Relaxed structures: Re3Hf on amorphous Al2O3

The learned potential PET-MAD made the oxide and the electrode by melting and quenching. DFT then relaxed the atoms toward forces of 0.1 eV/Å.

A periodic stack of oxide and electrode (Al58Hf18O87Re55), relaxed in r2SCAN:
218
Lattice="10.5 0 0 0 10.5 0 0 0 28.1944" pbc="T T T"
Al 1.302 0.299 0.048
O 8.982 2.389 0.4
O 1.038 6.651 0.44
O 4.637 10.155 0.368
Al 1.827 2.938 0.478
O 9.262 5.699 0.476
O 6.65 6.549 0.623
O 3.612 2.537 0.694
O 9.011 8.228 0.682
Al 8.586 10.031 0.688
Al 4.881 1.277 0.795
O 0.469 3.946 1.042
O 2.129 9.351 1.112
Al 5.277 5.626 1.25
O 1.318 1.417 1.479
O 3.646 6.261 1.498
Al 7.576 7.667 1.588
Al 0.133 5.525 1.718
O 7.029 9.277 1.693
O 8.619 0.521 2.192
Al 9.049 2.232 2.166
O 5.837 1.327 2.283
O 7.755 3.336 2.738
O 5.825 4.996 2.779
Al 2.252 9.48 2.847
O 1.243 6.177 2.971
Al 6.95 10.474 2.971
Al 2.931 6.454 3.099
Al 1.176 1.275 3.232
O 9.493 5.399 3.22
O 7.425 6.951 3.201
Al 7.728 5.08 3.298
O 10.314 2.456 3.393
O 0.617 10.022 3.432
O 2.908 0.487 3.502
Al 6.36 2.493 3.524
O 2.978 8.114 3.787
O 3.458 5.203 4.187
O 7.237 1.176 4.349
O 6.131 9.295 4.281
Al 0.134 6.147 4.372
Al 5.257 4.926 4.518
Al 6.616 7.588 4.65
O 5.219 3.16 4.676
O 1.525 1.934 5.05
Al 0.158 3.054 5.046
O 7.244 4.804 4.975
O 0.138 7.708 5.085
Al 0.239 9.441 5.059
Al 2.785 0.745 5.273
O 0.841 4.725 5.316
O 5.361 6.527 5.381
Al 2.891 8.275 5.638
Al 2.59 5.025 5.75
O 1.901 9.737 5.783
Al 5.511 10.036 5.808
O 9.384 10.338 5.797
O 4.422 0.947 5.868
O 9.178 2.795 5.95
Al 7.985 1.328 5.953
O 7.718 7.739 5.975
Al 7.876 4 6.432
O 2.825 6.684 6.373
Al 5 2.6 6.544
O 4.401 8.773 6.48
O 3.655 3.923 6.583
O 6.833 2.583 6.665
Al 8.329 9.24 6.669
O 6.997 10.396 6.714
Al 4.626 6.823 7.175
O 8.29 5.306 7.526
Al 7.687 6.955 7.688
O 8.867 8.328 8.023
O 6.041 7.572 8.076
Re 4.18 4.278 8.649
Hf 4.982 9.298 9.07
Re 4.502 1.808 9.443
Re 6.359 4.2 9.819
Re 8.582 5.255 9.752
Hf 9.29 7.958 9.958
Re 2.512 0.482 10.084
Re 4.806 6.526 10.058
Re 2.42 3.257 10.248
Re 8.586 2.424 10.35
Hf 2.118 6.321 10.375
Re 7.075 10.39 10.746
Re 10.47 3.957 10.825
Re 9.619 0.247 10.875
Re 3.122 8.843 11.228
Re 6.287 2.117 11.293
Re 4.429 4.266 11.468
Re 5.687 8.454 11.621
Re 7.337 6.451 11.697
Re 0.659 8.922 11.656
Re 0.797 1.781 11.866
Re 10.285 6.233 11.946
Hf 3.769 1.385 12.241
Re 8.026 4.136 12.437
Re 8.355 8.695 12.465
Re 1.971 4.453 12.58
Re 4.126 6.419 12.74
Hf 8.671 1.318 13.228
Re 1.775 7.233 13.37
Re 6.095 10.472 13.35
Re 1.745 10.433 13.478
Re 6.081 2.727 13.727
Re 10.205 3.79 13.676
Re 3.926 9.102 13.694
Re 6.279 7.728 13.988
Re 6.262 5.243 14.12
Re 3.886 4.066 14.239
Re 1.756 2.375 14.416
Hf 9.145 6.527 14.422
Re 10.355 9.186 14.424
Re 4.103 1.298 15.009
Re 7.926 9.408 15.039
Re 1.538 5.22 15.1
Re 6.654 1.095 15.689
Hf 8.11 3.832 15.653
Hf 4.176 6.479 15.837
Re 1.342 7.67 15.881
Re 5.22 9.266 15.942
Hf 1.883 0.055 16.333
Re 5.508 3.484 16.437
Re 7.269 7.103 16.405
Hf 9.33 0.979 16.471
Re 0.219 3.726 16.598
Hf 2.909 3.247 16.904
Re 9.568 8.633 17.045
Re 9.74 6.024 17.379
Re 4.701 0.819 17.492
Re 1.879 5.955 17.733
Re 7.197 9.697 17.731
Re 3.275 8.705 17.761
Re 6.647 5.119 18.006
Re 6.981 2.069 18.057
Re 0.448 1.847 18.322
Re 5.522 7.809 18.299
Re 1.007 8.197 18.499
Re 4.281 5.416 18.704
Hf 8.929 3.649 18.977
Hf 2.596 0.562 19.23
Hf 1.544 4.026 19.477
Hf 8.194 7.424 19.455
Hf 8.63 0.419 19.623
Hf 4.831 2.898 19.603
Hf 5.531 10.169 20.019
Al 6.851 4.754 20.552
Al 5.098 7.017 20.683
O 8.514 4.12 20.98
O 1.65 5.212 21.17
O 6.78 6.457 21.216
O 9.47 6.653 21.162
O 7.1 0.697 21.256
O 5.926 3.405 21.385
Al 3.424 4.946 21.45
O 8.043 8.722 21.361
Al 0.486 6.292 21.908
O 4.028 6.552 22.12
Al 6.687 2.106 22.32
Al 8.207 7.146 22.371
O 5.329 9.728 22.41
Al 7.127 9.631 22.543
Al 8.842 4.28 22.7
O 1.471 7.444 22.862
O 3.099 4.078 23.089
O 10.49 4.851 23.097
O 8.215 2.698 23.17
O 7.656 5.431 23.297
O 5.331 1.909 23.616
Al 3.136 7.013 23.61
O 7.69 0.206 23.743
O 9.471 7.4 23.749
O 7.06 7.894 23.709
Al 4.786 0.147 23.782
Al 1.516 4.55 23.969
Al 3.329 2.591 24.142
O 3.11 0.713 24.166
Al 6.419 6.289 24.221
Al 8.43 1.543 24.475
Al 0.562 7.459 24.535
O 1.61 2.945 24.671
O 4.719 6.373 24.679
O 3.437 8.548 24.652
O 1.896 6.107 24.776
O 0.728 9.257 25.002
Al 2.367 9.904 25.149
Al 8.437 7.593 25.19
O 9.928 1.165 25.343
O 5.474 0.164 25.466
Al 5.643 1.931 25.602
O 7.375 2.173 25.718
O 4.21 2.979 25.684
O 7.307 6.297 25.813
Al 0.499 2.504 25.948
Al 4.44 7.638 25.884
O 8.311 9.225 25.884
Al 9.917 9.987 26.027
O 10.014 7.284 26.171
O 10.146 3.905 26.37
Al 6.671 9.783 26.488
O 5.78 8.332 26.638
O 2.421 10.067 26.896
O 1.388 1.88 27.292
Al 6.849 5.537 27.336
O 3.366 7.479 27.302
Al 4.178 3.502 27.427
Al 7.504 2.227 27.536
O 7.658 4.048 27.529
O 5.658 2.19 27.575
O 7.481 0.345 27.697
O 2.617 4.419 27.687
O 5.174 4.944 27.785
O 10.187 10.191 27.779
Al 9.45 4.039 27.945
Al 10.018 7.132 27.9
Al 2.616 6.107 28.146
Al 3.384 9.137 28.063

A periodic stack of oxide and electrode (Al58Hf18O87Re55), relaxed in r2SCAN:
218
Lattice="10.5 0 0 0 10.5 0 0 0 27.9348" pbc="T T T"
Al 8.899 1.302 0.539
O 7.186 7.189 0.647
Al 7.578 3.766 1.018
Al 2.437 7.835 0.982
Al 0.409 9.499 1.026
O 1.373 2.7 1.167
O 5.724 3.474 1.195
O 4.376 7.932 1.191
O 2.195 9.665 1.169
Al 2.206 4.607 1.256
Al 2.54 0.999 1.524
O 8.938 2.768 1.595
O 0.56 7.853 1.581
O 9.95 0.238 1.886
O 0.459 4.911 1.936
O 2.488 6.351 2.028
Al 0.007 3.248 2.165
Al 7.575 6.778 2.41
O 3.278 4.073 2.543
O 7.456 4.964 2.456
O 4.095 1.424 2.563
Al 4.732 3.128 2.629
Al 0.426 6.526 2.728
Al 4.675 7.852 2.932
O 6.457 8.018 3.132
O 1.841 0.664 3.186
O 9.165 6.947 3.191
Al 0.122 0.661 3.538
O 10.467 2.456 3.74
Al 2.958 5.427 3.677
Al 3.436 0.352 3.845
O 3.858 9.136 3.817
O 4.41 6.425 3.969
O 5.554 3.657 4.14
Al 7.326 4.332 4.212
O 1.408 6.2 4.251
O 6.382 0.197 4.575
Al 6.694 9.012 4.677
O 9.179 4.851 4.751
O 7.951 2.695 4.909
O 10.187 10.278 4.909
O 2.98 4.147 5.004
O 7.044 5.949 4.997
Al 8.818 6.632 4.994
Al 9.639 3.223 5.108
O 8.146 8.367 5.347
Al 5.432 6.466 5.479
O 3.351 0.281 5.609
Al 6.848 1.481 5.623
O 5.433 8.226 5.702
Al 3.826 9.003 5.734
Al 4.551 3.718 5.848
O 10.254 7.345 5.903
Al 1.405 6.774 5.95
Al 9.654 9.052 5.977
O 2.684 7.879 6.325
O 0.294 3.088 6.431
Al 1.878 3.907 6.365
O 5.759 2.604 6.51
O 4.746 5.35 6.618
O 3.082 2.756 7.024
O 1.859 5.495 7.083
O 7.403 0.821 7.2
Al 2.944 0.859 7.253
O 9.692 9.45 7.676
Re 5.465 0.184 8.156
Al 10.194 2.708 8.204
Hf 7.018 2.715 8.326
Hf 3.613 6.301 8.408
Hf 7.962 9.852 8.822
Hf 3.074 2.826 9.194
Hf 0.527 9.094 9.267
Re 3.109 0.051 9.588
Re 5.097 8.725 9.565
Re 6.63 6.829 9.82
Re 0.763 1.588 10.247
Re 5.526 4.007 10.181
Re 9.723 4.113 10.237
Re 5.69 1.226 10.302
Re 0.944 6.161 10.348
Re 9.085 7.163 10.462
Re 8.28 2.083 10.676
Re 3.316 4.978 10.732
Re 2.779 7.905 10.661
Re 9.243 10.096 11.189
Re 7.492 5.009 11.323
Re 7.016 8.931 11.475
Re 1.278 3.592 11.616
Re 3.502 1.947 11.76
Re 4.423 9.935 11.844
Re 1.703 10.252 11.809
Hf 4.984 6.74 12.024
Re 0.142 8.08 12.352
Re 9.976 5.52 12.507
Re 5.803 3.164 12.557
Re 10.125 1.429 12.67
Re 7.132 0.808 12.843
Re 2.042 6.109 12.879
Re 8.512 3.319 13.088
Re 7.977 7.091 13.052
Re 2.865 8.412 13.402
Re 3.615 4.102 13.613
Re 1.947 1.686 13.774
Re 8.83 9.484 13.838
Hf 5.728 9.037 14.023
Re 6.359 5.243 14.085
Re 0.702 4.042 14.193
Re 0.814 9.816 14.22
Re 4.677 1.526 14.272
Re 0.167 7.023 14.804
Re 6.835 2.752 15.04
Re 8.722 5.084 15.027
Re 4.519 6.752 15.071
Hf 9.814 1.858 15.417
Re 7.61 7.652 15.546
Re 2.334 5.624 15.687
Re 2.47 2.986 15.842
Hf 7.435 0.042 15.876
Re 2.408 8.293 15.93
Re 4.778 4.084 16.117
Re 2.254 0.302 16.168
Re 0.221 4.327 16.762
Hf 10.137 9.269 16.781
Hf 4.917 9.307 16.957
Re 6.266 6.271 17.227
Re 9.148 6.518 17.29
Re 6.132 1.835 17.368
Hf 8.023 3.925 17.451
Re 3.685 1.694 17.681
Re 3.9 6.639 17.731
Re 1.088 6.815 17.762
Re 2.697 4.263 18.149
Hf 0.827 1.987 18.157
Hf 8.381 1.022 18.592
Hf 7.674 8.217 18.622
Hf 2.424 9.243 18.598
Hf 5.287 4.062 18.922
Hf 0.032 4.753 19.476
Re 2.386 6.112 19.694
Al 3.406 1.156 20.113
O 7.859 0.222 20.406
O 2.527 10.1 20.51
O 8.417 8.145 20.645
O 4.958 1.48 20.942
Al 9.796 2.34 21.089
O 5.53 4.045 21.067
O 10.456 0.671 21.217
Al 9.187 9.709 21.242
Al 6.281 0.377 21.288
O 2.696 2.292 21.335
O 5.486 9.402 21.527
O 0.061 4.057 21.582
Al 1.29 10.12 21.715
Al 4.358 2.894 21.887
Al 1.863 3.767 21.854
O 6.213 6.878 21.943
Al 8.012 6.988 21.869
O 0.209 8.771 22.015
Al 6.302 5.14 22.149
O 8.107 5.176 22.093
O 3.379 4.419 22.571
Al 5.264 8.222 22.704
O 6.8 1.147 22.773
O 9.058 2.485 22.774
O 8.748 9.953 22.948
Al 9.285 4.25 23.173
O 8.69 7.364 23.437
O 1.838 10.464 23.378
O 1.373 2.963 23.528
Al 8.406 1.031 23.704
O 4.746 2.647 23.678
O 3.767 8.175 23.72
Al 9.895 8.702 23.67
O 5.789 5.112 23.842
Al 5.743 1.254 24.148
Al 4.243 4.295 24.148
Al 1.113 1.362 24.217
O 6.154 8.456 24.247
O 10.495 5.047 24.308
Al 2.393 9.049 24.349
O 0.867 8.2 24.691
O 4.6 0.125 24.758
O 10.008 0.824 24.767
Al 1.413 4.158 24.829
Al 7.683 7.926 24.789
O 8.304 4.212 24.862
O 2.946 5.011 25.137
O 7.231 1.037 25.17
Al 6.77 4.934 25.308
O 8.954 8.969 25.347
Al 4.758 8.821 25.368
O 2.119 1.665 25.605
O 7.296 6.573 25.878
Al 9.643 4.722 25.988
O 3.032 9.395 25.981
Al 3.518 0.651 26.242
O 5.54 4.079 26.181
Al 9.605 10.377 26.325
O 0.612 3.742 26.395
Al 0.603 7.731 26.411
O 4.663 7.085 26.492
Al 3.318 5.922 26.67
O 9.866 6.461 26.657
Al 6.714 0.472 26.807
O 5.885 9.3 26.84
O 5.103 1.335 26.898
Al 1.314 2.225 27.219
O 2.058 7.107 27.25
O 0.164 9.219 27.237
O 10.287 1.313 27.353
Al 5.627 2.887 27.446
Al 8.239 6.453 27.361
O 8.298 4.725 27.59
O 8.235 10.408 27.553
O 2.787 1.294 27.785
O 7.32 2.197 27.776
O 3.116 4.6 27.75
Al 5.582 7.867 27.814

A periodic stack of oxide and electrode (Al58Hf18O87Re55), relaxed in r2SCAN:
218
Lattice="10.5 0 0 0 10.5 0 0 0 27.5846" pbc="T T T"
O 8.607 8.36 0.204
O 0.764 0.553 0.261
O 6.209 10.407 0.422
O 5.976 7.258 0.482
O 8.382 1.694 0.574
Al 6.812 8.744 0.726
Al 6.645 5.719 0.847
Al 9.592 7.073 0.986
Al 9.937 1.222 1.19
Al 2.273 1.272 1.337
Al 3.568 5.854 1.338
Al 2.169 8.534 1.448
O 5.142 4.857 1.48
O 8.199 6.19 1.839
Al 7.256 0.701 1.865
O 0.641 7.534 1.853
O 3.292 2.543 2.132
O 2.493 10.165 2.22
O 6.223 2.054 2.316
O 3.402 7.473 2.273
O 0.721 1.854 2.363
Al 4.97 3.215 2.42
O 2.336 5.039 2.396
O 7.073 9.339 2.372
O 9.051 0.502 2.555
Al 1.233 6.242 3.074
Al 8.557 5.842 3.519
Al 2.605 3.415 3.561
O 10.266 5.439 3.583
Al 10.244 1.024 3.71
O 4.315 4 3.921
Al 2.507 0.038 3.985
Al 7.034 8.811 4.039
Al 3.728 7.662 4.144
O 8.198 7.353 4.335
O 1.863 7.217 4.386
O 5.563 7.833 4.367
O 0.773 10.259 4.419
O 8.279 4.377 4.465
O 2.796 1.666 4.563
Al 10.179 3.937 4.757
O 1.497 4.013 4.805
O 3.52 9.376 4.812
O 7.369 10.323 4.831
O 9.87 2.158 4.913
Al 4.439 4.716 5.519
O 3.923 6.436 5.539
O 5.413 2.04 5.575
Al 6.83 1.124 5.832
O 6.045 5.258 6.042
Al 0.373 9.599 6.004
Al 3.784 1.942 6.053
Al 7.543 4.307 6.088
Al 5.575 7.124 6.071
Al 1.364 7.198 6.1
Al 8.615 7.221 6.085
O 10.181 7.96 6.057
O 3.425 3.649 6.519
O 7.818 2.56 6.55
O 10.323 3.804 6.591
O 7.136 7.936 6.596
O 1.85 8.819 6.666
Al 3.498 9.431 6.673
Al 1.675 4.093 6.814
O 8.591 5.617 6.779
Al 9.623 2.094 6.913
O 9.998 0.24 6.953
O 1.313 5.826 7.12
O 3.43 0.609 7.192
O 4.844 8.426 7.197
O 6.634 0.313 7.397
Al 6.787 9.12 7.88
Hf 9.8 5 8.412
Hf 6.709 1.677 8.97
Hf 9.955 9.858 8.962
Re 3.319 0.205 9.32
Re 4.81 8.51 9.45
Re 9.854 2.437 9.61
Re 1.686 3.249 9.573
Re 1.657 6.069 9.692
Re 7.225 6.12 9.902
Re 1.696 8.854 9.99
Re 5.303 4.04 10.092
Re 9.898 7.174 10.22
Re 7.745 8.738 10.195
Re 4.134 6.354 10.396
Re 8.088 3.884 10.54
Re 8.409 0.686 10.798
Re 5.607 10.414 10.847
Hf 1.169 0.918 11.091
Re 4.042 1.871 11.154
Re 2.998 4.29 11.4
Hf 0.133 4.237 11.761
Re 5.861 7.739 11.78
Re 6.503 2.284 11.907
Re 6.204 5.125 12.123
Re 1.675 6.685 12.117
Hf 3.17 9.249 12.086
Re 8.459 6.722 12.248
Hf 10.48 8.954 12.48
Re 9.376 1.691 12.833
Hf 7.439 9.641 13.027
Re 4.079 6.381 13.139
Re 2.469 2.239 13.19
Re 8.169 4.084 13.598
Re 4.853 3.628 13.673
Re 4.751 0.728 13.997
Re 2.278 4.749 14.026
Re 10.255 6.047 13.95
Re 4.804 8.764 14.096
Re 7.053 1.715 14.26
Re 1.533 0.36 14.515
Hf 6.711 6.651 14.537
Hf 0.25 3.205 14.801
Re 9.392 0.217 14.874
Hf 2.166 7.705 14.863
Re 9.143 8.12 14.889
Re 6.329 3.719 15.738
Re 4.255 5.36 15.698
Re 6.622 9.62 15.663
Hf 3.11 2.369 16.036
Re 8.562 5.166 16.107
Re 8.62 2.357 16.261
Re 3.632 10.138 16.358
Re 0.553 9.382 16.516
Re 5.992 1.296 16.734
Re 4.683 7.718 16.67
Re 1.99 5.172 16.792
Re 0.042 6.805 16.832
Re 0.408 1.348 17.11
Re 7.888 7.887 17.064
Re 10.421 4.002 17.449
Re 6.322 5.804 17.378
Re 8.413 0.099 17.505
Re 4.905 3.537 17.969
Re 2.356 8.078 17.951
Re 2.229 0.195 18.4
Hf 7.639 3.11 18.547
Hf 5.911 9.248 18.5
Re 4.394 1.154 18.699
Re 9.749 8.51 18.654
Hf 3.822 5.912 18.795
Hf 8.521 5.986 18.993
Hf 2.047 3.078 19.089
Hf 0.809 6.114 19.523
Al 8.428 0.462 20.051
O 8.368 2.244 20.188
O 2.411 5.014 20.286
Al 5.156 3.577 20.394
Al 2.761 8.459 20.501
O 5.961 8.765 20.619
O 9.877 10.063 20.705
O 4.859 0.84 20.761
O 9.848 4.84 20.756
O 7.497 6.161 20.775
O 2.296 10.205 20.96
Al 0.722 0.462 21.24
O 1.081 2.232 21.154
Al 3.255 1.378 21.271
O 6.631 3.832 21.37
Al 9.731 8.284 21.362
O 3.695 3.186 21.471
Al 6.958 7.617 21.547
O 7.427 0.579 21.617
Al 5.926 10.226 21.618
Al 8.277 4.827 21.72
O 3.446 7.51 21.86
Al 7.397 2.319 22.017
Al 2.834 4.695 22.015
Al 0.065 3.509 22.088
O 8.251 8.505 22.193
O 8.838 3.245 22.529
O 1.178 4.946 22.629
O 0.234 7.775 22.899
O 0.524 0.091 23.012
O 3.149 1.147 23.059
O 8.829 5.835 23.115
O 6.157 7.115 23.086
O 4.087 5.152 23.217
Al 4.377 6.939 23.234
O 5.352 10.052 23.241
O 5.951 2.303 23.316
O 0.63 2.721 23.69
Al 0.212 6.105 23.666
Al 1.577 1.252 23.793
Al 4.712 1.175 23.996
Al 5.231 3.841 24.04
Al 0.503 9.107 23.989
Al 7.4 6.226 24.112
O 6.506 4.841 24.589
O 4.263 7.834 24.834
Al 5.488 9.205 24.799
O 4.014 2.788 24.905
O 1.992 9.349 24.89
O 10.384 5.02 25.074
O 1.569 6.711 25.078
Al 0.209 3.271 25.291
O 4.762 0.18 25.519
O 8.383 6.712 25.537
O 10.076 9.312 25.542
O 1.538 1.301 25.551
O 6.999 8.988 25.562
Al 2.705 7.897 25.759
Al 8.557 8.442 25.99
Al 2.828 2.458 26.15
O 9.167 3.234 26.127
Al 8.999 5.154 26.293
O 1.633 3.753 26.374
Al 1.182 10.127 26.364
Al 1.336 5.567 26.472
O 6.114 2.375 26.675
Al 5.208 0.975 27.039
Al 7.683 2.885 27.056
O 2.184 8.843 27.281
O 7.6 4.672 27.384
O 10.259 5.898 27.418
O 2.785 6.2 27.357
O 3.439 1.442 27.47

A periodic stack of oxide and electrode (Al58Hf18O87Re55), relaxed in r2SCAN:
218
Lattice="10.5 0 0 0 10.5 0 0 0 27.2346" pbc="T T T"
Al 4.239 2.118 0.017
O 7.974 0.38 0.212
O 7.837 2.985 0.388
Al 4.677 5.166 0.573
Al 7.381 7.086 0.574
O 5.66 6.561 0.751
O 5.131 3.442 0.866
O 2.938 5.372 0.959
O 4.402 0.73 1.111
O 3.552 8.539 1.072
Al 0.732 2.133 1.248
Al 1.902 7.599 1.159
Al 2.76 10.204 1.169
O 0.386 6.374 1.28
O 6.771 8.629 1.524
Al 6.748 3.265 1.707
O 1.207 9.178 1.762
Al 8.388 0.783 1.858
Al 5.09 8.114 1.909
O 2.026 1.138 2.015
O 1.387 3.529 2.004
O 8.246 6.848 2.239
O 9.807 1.793 2.324
O 6.856 1.561 2.489
Al 1.907 5.15 2.536
O 9.035 9.823 2.547
Al 5.231 0.815 2.661
Al 9.874 6.399 2.745
O 6.621 4.58 2.792
O 2.332 6.888 2.804
Al 7.977 8.508 2.876
Al 2.599 2.533 3.146
O 5.065 9.638 3.145
O 4.977 7.082 3.434
Al 0.415 9.228 3.417
O 3.086 4.241 3.602
O 4.261 1.886 3.685
O 0.361 5.313 3.705
Al 6.25 5.809 3.942
O 9.805 7.808 3.909
Al 10.345 1.632 3.989
Al 3.203 7.497 4.245
O 2.01 8.905 4.38
O 1.469 2.138 4.462
O 7.286 8.514 4.549
O 10.384 10.483 4.607
Al 5.66 9.273 4.778
O 9.045 2.354 4.965
O 6.067 0.489 5.247
Al 3.634 4.709 5.196
O 7.609 5.981 5.205
O 5.264 5.219 5.3
Al 0.86 5.502 5.389
O 2.562 6.136 5.369
Al 8.67 7.466 5.418
Al 4.748 1.816 5.451
Al 7.496 1.595 5.646
O 4.183 8.605 5.603
O 6.324 2.879 5.924
Al 2.673 9.648 5.865
O 3.268 0.795 5.998
O 3.653 3.218 6.188
O 0.914 3.937 6.153
Al 2.044 2.236 6.263
O 10.124 6.473 6.258
Al 9.992 2.944 6.4
Al 10.114 10.398 6.384
Al 6.585 4.736 6.46
O 9.228 8.74 6.675
O 8.453 0.665 6.801
O 0.437 1.498 6.853
O 1.153 9.45 6.884
O 8.766 3.75 7.265
Al 0.35 7.848 7.326
Hf 7.657 9.776 8.215
Hf 9.334 5.515 8.331
Hf 3.954 3.005 8.533
Hf 4.604 7.314 8.625
Hf 7.962 2.765 8.994
Re 6.433 5.348 9.037
Re 1.711 1.743 9.051
Re 1.654 6.677 9.201
Hf 0.892 9.577 9.635
Re 0.705 4.203 9.845
Re 7.555 7.4 9.79
Re 6.029 1.005 9.887
Re 3.564 0.422 10.247
Re 3.612 5.241 10.187
Re 10.111 7.178 10.511
Re 5.781 9.1 10.501
Re 5.689 3.638 10.621
Re 8.724 10.147 10.561
Re 10.134 1.852 10.678
Re 3.013 8.101 10.734
Re 2.372 2.719 11.344
Hf 8.717 4.907 11.329
Re 7.822 2.153 11.655
Hf 5.547 6.618 11.781
Re 1.556 5.359 11.891
Re 1.474 0.394 11.97
Re 4.904 1.748 12.32
Hf 8.304 8.039 12.524
Re 6.694 10.335 12.474
Re 3.925 9.665 12.634
Re 3.888 4.257 12.696
Hf 0.861 8.452 12.793
Re 6.529 4.125 13.069
Re 9.362 0.179 13.183
Hf 0.037 2.979 13.268
Re 3.348 7.078 13.399
Re 10.373 6.087 13.527
Re 2.743 1.641 13.776
Re 7.31 1.953 14.121
Re 7.772 5.958 14.234
Re 5.19 0.353 14.637
Re 2.189 4.935 14.645
Hf 5.968 8.128 14.625
Re 5.023 5.46 14.752
Re 4.768 2.919 14.871
Re 3.174 9.229 15.016
Re 9.27 8.094 15.207
Re 7.8 10.209 15.314
Hf 0.677 10.498 15.322
Re 1.291 7.382 15.396
Re 9.356 2.02 15.667
Re 1.408 2.932 15.862
Re 9.963 4.989 15.898
Hf 7.321 4.03 16.127
Re 3.725 6.911 16.318
Re 3.365 1.149 16.538
Re 6.153 1.473 16.808
Re 5.163 9.431 17.047
Re 6.167 6.457 17.082
Hf 4.367 4.061 17.395
Re 7.651 8.556 17.35
Re 10.335 8.488 17.483
Re 2.334 9.023 17.527
Re 8.95 0.369 17.594
Hf 1.468 5.797 17.581
Re 8.743 6.142 17.696
Re 10.046 3.247 17.78
Re 0.967 0.513 18.126
Re 2.146 2.772 18.244
Re 7.763 2.353 18.453
Re 3.895 0.105 18.806
Hf 4.755 7.659 19.051
Hf 6.896 10.321 19.391
O 8.972 6.256 19.782
Al 9.509 7.999 19.867
O 0.015 0.669 20.209
Al 3.353 2.155 20.491
O 7.57 1.801 20.6
O 8.081 8.869 20.614
Al 1.319 10.04 20.61
O 0.599 8.336 20.799
Al 9.385 1.766 20.921
O 3.131 0.364 20.959
Al 9.087 5.064 21.06
O 5.511 7.734 21.098
O 4.829 3.052 21.158
O 9.944 3.433 21.215
Al 6.533 2.946 21.511
O 7.402 4.444 21.506
O 0.519 5.748 21.503
O 2.445 3.228 21.661
Al 1.643 7.198 21.809
Al 0.969 4.078 21.858
O 3.05 5.899 21.911
Al 6.912 8.548 21.893
O 3.11 8.335 22.011
Al 3.889 4.304 22.11
Al 4.367 7.063 22.395
O 1.282 10.336 22.444
O 5.328 5.448 22.608
O 8.838 5.945 22.623
O 6.687 10.106 22.567
O 9.221 1.08 22.668
Al 3.027 9.999 22.692
Al 7.108 5.678 22.897
O 6.476 2.254 23.191
O 6.965 7.514 23.327
Al 7.568 0.841 23.358
Al 0.153 0.493 23.541
Al 10.354 6.009 23.481
O 0.994 7.355 23.549
O 3.975 0.717 23.577
O 0.638 4.367 23.579
O 4.134 3.719 23.831
Al 4.873 2.14 24.017
O 4.643 7.017 24.345
O 2.892 9.231 24.443
Al 4.933 5.212 24.532
O 0.839 1.827 24.564
O 6.79 5.141 24.705
Al 6.09 7.93 24.847
Al 1.414 8.407 24.933
Al 0.249 3.461 25.002
O 0.31 9.887 24.989
O 7.907 0.673 25.092
O 9.643 6.009 25.09
O 9.014 3.315 25.344
Al 3.973 10.4 25.267
O 5.55 9.548 25.461
O 4.854 1.575 25.71
Al 8.285 4.943 25.659
Al 1.06 0.717 25.958
O 4.128 4.937 26.102
O 7.353 8.096 26.185
Al 7.177 9.915 26.224
O 0.852 4.58 26.305
Al 8.547 1.882 26.452
O 1.244 7.498 26.489
O 2.562 0.059 26.6
Al 10.431 6.17 26.734
Al 2.513 4.394 26.765
O 10.415 1.583 26.994
O 2.606 2.68 26.953
O 8.525 5.827 27.174
